Relaxed point defects in MgBeCl4 (Cmcm)

Each is one defect in a periodic cell, named by the atoms that it adds and removes. Nearby atoms may have rearranged, and its site needn't be the most stable one. Unless it was free, the lattice is the bulk crystal's, which may come from another functional.

One Cl vacancy (Be8Cl31Mg8, charge +1), relaxed in r2SCAN+rVV10:
47
Lattice="-6.7896 0 7.4462 -6.7896 0 -7.4462 -6.7896 -9.6884 0" pbc="T T T"
Cl -8.509 -0.17 -5.586
Cl -13.589 -7.268 -3.907
Cl -10.224 -2.461 -3.886
Mg -6.783 -0.047 -3.699
Cl -10.212 -7.208 -3.603
Mg -9.863 -4.812 -3.532
Cl -6.806 -2.475 -3.512
Be -13.504 -3.371 -1.97
Cl -11.853 -9.54 -1.868
Cl -8.541 -9.544 -1.879
Be -10.192 -8.219 -1.885
Cl -11.856 -4.706 -1.934
Cl -15.331 -9.542 -1.848
Be -16.982 -8.217 -1.846
Cl -5.067 -4.707 -1.795
Be -6.713 -3.368 -1.761
Cl -8.333 -4.759 -1.694
Mg -16.647 -4.812 -0.2
Cl -13.593 -2.477 -0.22
Cl -10.207 -7.256 -0.149
Cl -17.004 -7.209 -0.125
Cl -6.764 -2.413 -0.054
Mg -13.587 -9.662 0.011
Mg -10.285 -4.812 0.004
Mg -13.574 -0.049 -0.03
Cl -13.59 -7.218 0.133
Cl -10.176 -2.394 0.143
Cl -6.804 -7.268 0.179
Cl -3.432 -2.46 0.16
Be -7.489 -6.682 1.86
Be -13.568 -6.293 1.86
Cl -15.274 -4.953 1.86
Cl -8.503 -4.981 1.857
Cl -11.976 -4.913 1.86
Be -3.418 -1.451 1.861
Be -10.179 -1.418 1.861
Cl -11.869 -0.139 1.857
Cl -8.538 -0.067 1.857
Cl -5.025 -0.084 1.859
Cl -13.587 -7.216 3.587
Cl -10.178 -2.395 3.577
Mg -13.587 -9.663 3.707
Mg -10.282 -4.811 3.715
Cl -6.766 -2.413 3.771
Cl -10.206 -7.256 3.864
Cl -8.336 -4.759 5.416
Cl -11.852 -9.539 5.586

One Cl vacancy (Be8Cl31Mg8, charge -1), loosely relaxed in r2SCAN+rVV10:
47
Lattice="-6.7896 0 7.4462 -6.7896 0 -7.4462 -6.7896 -9.6884 0" pbc="T T T"
Cl -11.922 -5.053 -5.629
Cl -8.565 -0.143 -5.549
Cl -13.582 -7.263 -3.873
Cl -10.197 -2.447 -3.856
Mg -10.249 -4.88 -3.756
Mg -6.793 -0.002 -3.812
Cl -10.183 -7.308 -3.594
Cl -6.793 -2.456 -3.577
Cl -15.316 -9.591 -1.857
Cl -11.848 -9.59 -1.858
Be -16.98 -8.284 -1.881
Be -10.184 -8.283 -1.88
Cl -11.902 -4.771 -1.861
Cl -8.45 -4.761 -1.887
Cl -5.135 -4.762 -1.885
Be -6.792 -3.437 -1.874
Cl -8.48 -9.486 -1.796
Be -13.583 -3.397 -1.802
Cl -16.989 -7.299 -0.159
Cl -10.174 -7.298 -0.159
Cl -13.585 -2.457 -0.168
Cl -6.793 -2.471 -0.155
Mg -6.793 -8.329 -0.08
Mg -10.176 -4.847 -0.001
Mg -3.41 -4.85 -0.002
Mg -6.791 -0.034 0.005
Cl -13.583 -7.275 0.138
Cl -10.185 -2.422 0.156
Cl -3.402 -2.427 0.155
Be -6.787 -6.543 1.682
Cl -8.456 -5.052 1.816
Be -13.583 -6.297 1.852
Cl -15.245 -4.99 1.862
Cl -11.922 -4.991 1.862
Be -10.245 -1.446 1.881
Be -3.341 -1.447 1.879
Cl -8.502 -0.16 1.875
Cl -5.081 -0.16 1.877
Cl -11.809 -0.142 1.897
Cl -13.583 -7.283 3.56
Cl -10.179 -2.447 3.593
Mg -10.125 -4.88 3.688
Mg -6.793 -0.063 3.764
Cl -10.19 -7.309 3.851
Cl -6.792 -2.486 3.871
Cl -11.894 -9.486 5.649
Cl -8.474 -4.772 5.586

One Cl vacancy (Be8Cl31Mg8, atomic moments summing to 0.3 μB), relaxed in r2SCAN+rVV10:
47
Lattice="-6.7896 0 7.4462 -6.7896 0 -7.4462 -6.7896 -9.6884 0" pbc="T T T"
Mg -10.255 -4.827 -7.227
Cl -8.497 -0.102 -5.586
Mg -10.258 -4.828 -3.951
Cl -13.558 -7.237 -3.882
Cl -10.167 -2.368 -3.87
Mg -6.772 -0.028 -3.708
Cl -10.173 -7.277 -3.62
Cl -6.767 -2.446 -3.557
Cl -15.298 -9.562 -1.86
Cl -11.834 -9.556 -1.872
Cl -8.512 -9.563 -1.867
Be -10.167 -8.228 -1.9
Cl -11.933 -4.728 -1.929
Cl -8.485 -4.701 -1.913
Be -13.598 -3.421 -1.891
Be -16.956 -8.228 -1.832
Cl -5.143 -4.729 -1.802
Be -6.809 -3.423 -1.837
Cl -10.165 -7.265 -0.173
Cl -13.555 -2.445 -0.17
Cl -16.961 -7.276 -0.113
Mg -10.223 -4.823 -0.086
Cl -6.783 -2.439 -0.121
Mg -13.564 -0.029 -0.019
Mg -6.779 -0.002 0.001
Cl -13.555 -7.257 0.14
Cl -10.175 -2.401 0.144
Cl -3.378 -2.37 0.143
Cl -6.773 -7.24 0.155
Be -7.288 -6.551 1.86
Be -13.536 -6.286 1.86
Cl -11.844 -4.981 1.859
Cl -8.437 -4.952 1.86
Cl -15.082 -4.911 1.859
Be -10.178 -1.433 1.861
Be -3.408 -1.423 1.859
Cl -11.851 -0.127 1.857
Cl -8.517 -0.108 1.857
Cl -5.043 -0.081 1.861
Cl -13.558 -7.255 3.581
Cl -10.176 -2.402 3.576
Mg -6.782 -0.001 3.718
Mg -10.224 -4.823 3.803
Cl -6.783 -2.44 3.839
Cl -10.164 -7.265 3.889
Cl -11.834 -9.555 5.59
Cl -8.485 -4.702 5.629
